Relaxed surfaces of NiB (Cmcm)

Miller indices refer to the conventional cell with roughly a = 2.9 Å, b = 7.3 Å, c = 3.0 Å. A slab's termination, or an adsorbate's site, needn't be the most stable one. Unless it was free, the lattice is the bulk crystal's, which may come from another functional.

A (111) slab with S added as an adsorbate (B30Ni30S), relaxed in r2SCAN with the first 30 atoms held:
61
Lattice="-5.0157 4.0155 0 -6.7868 -4.0155 0 0 0 22.7068" pbc="T T F"
B -10.795 -0.217 5.814
B -6.861 -0.217 5.814
B -2.926 -0.217 5.814
Ni -5.837 -2.155 5.984
Ni -6.918 1.86 5.984
Ni -2.984 1.86 5.984
B -7.822 -1.602 6.276
B -3.888 -1.602 6.276
Ni -8.882 0.239 6.297
Ni -4.948 0.239 6.297
Ni -1.013 0.239 6.297
B -4.969 2.413 6.276
B -6.904 -2.429 7.676
B -7.985 1.586 7.676
B -4.051 1.586 7.676
Ni -10.823 -0.285 7.931
Ni -6.889 -0.285 7.931
Ni -2.955 -0.285 7.931
Ni -8.86 -1.9 8.321
Ni -4.925 -1.9 8.321
Ni -6.007 2.115 8.321
B -8.884 0.241 8.465
B -4.95 0.241 8.465
B -1.016 0.241 8.465
B -7.952 -0.596 9.746
B -4.018 -0.596 9.746
B -5.099 3.419 9.746
Ni -6.874 -2.468 9.871
Ni -7.956 1.548 9.871
Ni -4.021 1.548 9.871
Ni -9.943 -0.07 10.344
Ni -6.015 -0.086 10.329
Ni -2.075 -0.085 10.327
B -4.921 -1.952 10.468
B -8.861 -1.944 10.458
B -6.028 2.061 10.471
B -7.929 -2.797 11.722
B -5.089 1.224 11.735
B -8.997 1.237 11.77
Ni -4.023 -0.653 11.894
Ni -7.951 -0.647 11.915
Ni -5.11 3.355 11.88
Ni -3.135 1.748 12.233
Ni -5.991 -2.273 12.266
Ni -7.077 1.748 12.358
B -9.913 -0.115 12.525
B -6 -0.118 12.51
B -2.04 -0.118 12.51
Ni -5.044 1.229 13.85
Ni -7.93 -2.785 13.892
B -9.006 -0.978 13.854
B -5.065 -0.931 13.871
B -6.14 3.098 13.902
Ni -9.062 1.198 13.973
Ni -10.985 -0.397 14.203
Ni -3.118 -0.344 14.189
Ni -7.04 -0.434 14.274
B -6.039 -2.32 14.386
B -3.167 1.684 14.374
B -6.965 1.822 14.639
S -7.832 0.934 15.904
